Relaxed point defects in Zr3Hf2Ge5 (Pnma)

Each is one defect in a periodic cell, named by the atoms that it adds and removes. Nearby atoms may have rearranged, and its site needn't be the most stable one. Unless it was free, the lattice is the bulk crystal's, which may come from another functional.

One Hf vacancy (Ge40Hf15Zr24), relaxed in r2SCAN:
79
Lattice="-7.0485 0 5.3763 -14.097 0 0 -28.194 -19.5745 0" pbc="T T T"
Hf -34.008 -18.602 0.697
Zr -33.993 -14.699 0.699
Zr -26.929 -14.695 0.719
Hf -26.935 -10.766 0.723
Hf -19.896 -10.77 0.72
Zr -19.895 -6.852 0.72
Zr -12.837 -6.857 0.722
Zr -12.833 -2.911 0.715
Zr -5.801 -2.908 0.695
Ge -39.193 -16.743 0.776
Ge -32.046 -16.662 0.814
Ge -32.053 -12.723 0.835
Ge -24.99 -12.717 0.832
Ge -25.005 -8.825 0.846
Ge -17.965 -8.824 0.845
Ge -17.955 -4.879 0.831
Ge -10.892 -4.884 0.826
Ge -3.857 -0.956 0.823
Ge -11.022 -0.858 0.785
Ge -28.441 -16.737 1.814
Ge -14.341 -0.87 1.792
Ge -35.567 -16.692 1.867
Ge -28.531 -12.719 1.864
Ge -21.478 -12.73 1.867
Ge -28.533 -8.825 1.852
Ge -21.478 -8.824 1.858
Ge -21.479 -4.87 1.87
Ge -14.433 -4.882 1.868
Ge -7.379 -0.925 1.855
Hf -37.501 -18.602 1.97
Hf -30.471 -18.602 1.969
Zr -37.505 -14.707 1.972
Zr -30.463 -14.697 1.991
Hf -30.468 -10.765 1.98
Hf -23.409 -10.762 1.98
Zr -23.409 -6.859 1.98
Zr -16.37 -6.857 1.98
Zr -16.366 -2.908 1.993
Zr -9.315 -2.896 1.971
Zr -32.967 -16.659 3.375
Zr -40.008 -16.638 3.386
Zr -32.967 -12.732 3.411
Zr -25.935 -12.728 3.4
Hf -25.926 -8.816 3.407
Hf -18.874 -8.816 3.413
Zr -18.871 -4.874 3.412
Zr -11.84 -4.879 3.4
Hf -18.867 -0.97 3.373
Hf -11.814 -0.988 3.386
Ge -41.924 -18.613 3.483
Ge -34.91 -14.7 3.518
Ge -27.887 -14.708 3.487
Ge -27.858 -10.754 3.53
Ge -20.802 -10.761 3.536
Ge -27.863 -6.865 3.518
Ge -20.808 -6.858 3.523
Ge -20.813 -2.905 3.519
Ge -13.79 -2.895 3.489
Ge -34.842 -18.62 3.712
Ge -45.468 -18.613 4.52
Ge -38.433 -18.612 4.518
Ge -31.381 -10.758 4.544
Ge -24.338 -10.759 4.542
Ge -10.247 -2.922 4.547
Ge -38.44 -14.684 4.552
Ge -31.378 -14.715 4.588
Ge -24.343 -6.86 4.554
Ge -17.289 -6.861 4.555
Ge -17.279 -2.888 4.585
Zr -43.528 -16.671 4.655
Zr -36.521 -16.653 4.657
Zr -36.501 -12.721 4.668
Zr -29.445 -12.716 4.663
Hf -29.449 -8.816 4.669
Hf -22.402 -8.816 4.664
Zr -22.406 -4.886 4.665
Zr -15.348 -4.892 4.661
Hf -15.331 -0.954 4.655
Hf -8.332 -0.975 4.652

One Zr vacancy (Ge40Hf16Zr23), relaxed in r2SCAN:
79
Lattice="-7.0485 0 5.3763 -14.097 0 0 -28.194 -19.5745 0" pbc="T T T"
Hf -41.031 -18.609 0.724
Hf -33.992 -18.614 0.721
Zr -33.99 -14.669 0.722
Zr -26.933 -14.676 0.724
Hf -26.93 -10.746 0.715
Hf -19.899 -10.741 0.692
Zr -19.909 -6.862 0.7
Zr -12.833 -2.933 0.716
Zr -5.8 -2.942 0.697
Ge -39.097 -16.655 0.835
Ge -32.057 -16.655 0.834
Ge -32.051 -12.689 0.837
Ge -24.99 -12.697 0.83
Ge -17.953 -8.818 0.824
Ge -25.126 -8.711 0.787
Ge -11.01 -4.989 0.776
Ge -17.949 -4.901 0.813
Ge -10.896 -0.974 0.844
Ge -3.863 -0.98 0.849
Ge -28.431 -8.722 1.785
Ge -14.334 -4.984 1.808
Ge -35.569 -16.654 1.87
Ge -28.528 -16.655 1.864
Ge -28.531 -12.694 1.863
Ge -21.481 -12.681 1.865
Ge -21.475 -8.788 1.852
Ge -21.469 -4.931 1.869
Ge -14.438 -0.975 1.854
Ge -7.387 -0.986 1.857
Hf -37.505 -18.605 1.981
Hf -30.467 -18.609 1.98
Zr -37.504 -14.678 1.979
Zr -30.465 -14.675 1.978
Hf -30.458 -10.736 1.995
Hf -23.416 -10.726 1.968
Zr -23.4 -6.863 1.974
Zr -16.375 -6.862 1.971
Zr -9.313 -2.953 1.971
Zr -16.363 -2.944 1.99
Zr -40.023 -16.651 3.407
Zr -32.97 -16.65 3.413
Zr -32.966 -12.692 3.41
Zr -25.937 -12.697 3.398
Hf -25.91 -8.829 3.385
Hf -18.869 -8.812 3.376
Zr -18.874 -4.904 3.382
Zr -11.815 -4.883 3.388
Hf -18.868 -0.993 3.413
Hf -11.838 -0.99 3.401
Ge -41.954 -18.616 3.53
Ge -34.899 -18.623 3.536
Ge -34.905 -14.671 3.519
Ge -27.863 -14.679 3.514
Ge -27.882 -10.723 3.497
Ge -20.808 -10.735 3.529
Ge -27.83 -6.868 3.466
Ge -20.811 -2.938 3.52
Ge -13.787 -2.949 3.491
Ge -20.745 -6.875 3.717
Ge -45.476 -18.62 4.545
Ge -38.435 -18.621 4.543
Ge -24.339 -10.751 4.533
Ge -24.339 -6.868 4.532
Ge -17.282 -6.868 4.535
Ge -10.243 -2.924 4.548
Ge -38.441 -14.673 4.558
Ge -31.387 -14.674 4.56
Ge -31.371 -10.716 4.576
Ge -17.279 -2.956 4.582
Zr -43.546 -16.65 4.67
Zr -36.5 -16.651 4.665
Zr -36.501 -12.703 4.666
Zr -29.444 -12.711 4.662
Hf -29.43 -8.794 4.65
Hf -22.424 -8.816 4.651
Zr -22.421 -4.898 4.654
Zr -15.335 -4.918 4.651
Hf -15.346 -0.978 4.664
Hf -8.305 -0.982 4.668

One Ge vacancy (Ge39Hf16Zr24), relaxed in r2SCAN:
79
Lattice="-7.0485 0 5.3763 -14.097 0 0 -28.194 -19.5745 0" pbc="T T T"
Hf -41.028 -18.598 0.671
Hf -34.007 -18.606 0.682
Zr -34 -14.7 0.7
Zr -26.948 -14.705 0.709
Hf -26.936 -10.765 0.714
Hf -19.89 -10.771 0.717
Zr -12.838 -6.856 0.715
Zr -19.889 -6.849 0.719
Zr -12.854 -2.9 0.71
Zr -5.808 -2.908 0.7
Ge -39.092 -16.662 0.813
Ge -32.062 -16.657 0.826
Ge -32.05 -12.732 0.826
Ge -25.006 -12.726 0.82
Ge -25.009 -8.824 0.838
Ge -17.961 -8.824 0.837
Ge -17.951 -4.867 0.825
Ge -10.909 -4.872 0.818
Ge -10.907 -0.953 0.834
Ge -3.871 -0.961 0.848
Ge -28.536 -8.824 1.844
Ge -21.483 -8.824 1.846
Hf -30.488 -18.598 1.935
Ge -35.577 -16.663 1.878
Ge -28.525 -12.715 1.857
Ge -21.48 -12.716 1.86
Ge -21.48 -4.884 1.868
Ge -14.426 -4.888 1.864
Ge -7.389 -0.954 1.875
Hf -37.531 -18.6 1.97
Ge -28.47 -16.777 1.973
Zr -37.513 -14.69 1.965
Zr -30.442 -14.71 1.953
Hf -30.466 -10.768 1.973
Hf -23.417 -10.764 1.971
Zr -23.417 -6.857 1.972
Zr -16.369 -6.854 1.975
Zr -16.343 -2.895 1.957
Zr -9.321 -2.914 1.969
Ge -14.372 -0.827 1.981
Zr -40.05 -16.682 3.401
Zr -32.978 -16.673 3.397
Zr -32.971 -12.732 3.402
Zr -25.93 -12.724 3.398
Hf -25.924 -8.816 3.402
Hf -18.876 -8.815 3.402
Zr -18.875 -4.872 3.408
Zr -11.832 -4.883 3.402
Hf -18.884 -0.951 3.403
Hf -11.875 -0.932 3.415
Ge -34.93 -18.61 3.52
Ge -34.915 -14.698 3.504
Ge -27.873 -14.705 3.484
Ge -27.855 -10.751 3.529
Ge -20.806 -10.762 3.528
Ge -27.859 -6.868 3.52
Ge -20.811 -6.854 3.519
Ge -20.819 -2.902 3.513
Ge -13.776 -2.908 3.486
Ge -45.41 -18.617 4.487
Ge -38.462 -18.612 4.528
Ge -38.449 -14.71 4.528
Ge -31.363 -14.721 4.544
Ge -31.381 -10.762 4.537
Ge -24.332 -10.761 4.538
Ge -17.262 -2.877 4.543
Ge -10.256 -2.886 4.527
Ge -24.336 -6.857 4.551
Ge -17.29 -6.856 4.55
Zr -43.504 -16.678 4.662
Zr -36.497 -16.655 4.701
Zr -36.503 -12.736 4.66
Zr -29.446 -12.727 4.656
Hf -29.452 -8.815 4.661
Hf -22.399 -8.816 4.656
Zr -22.409 -4.867 4.663
Zr -15.351 -4.881 4.658
Hf -8.299 -0.964 4.716
Hf -15.293 -0.946 4.665
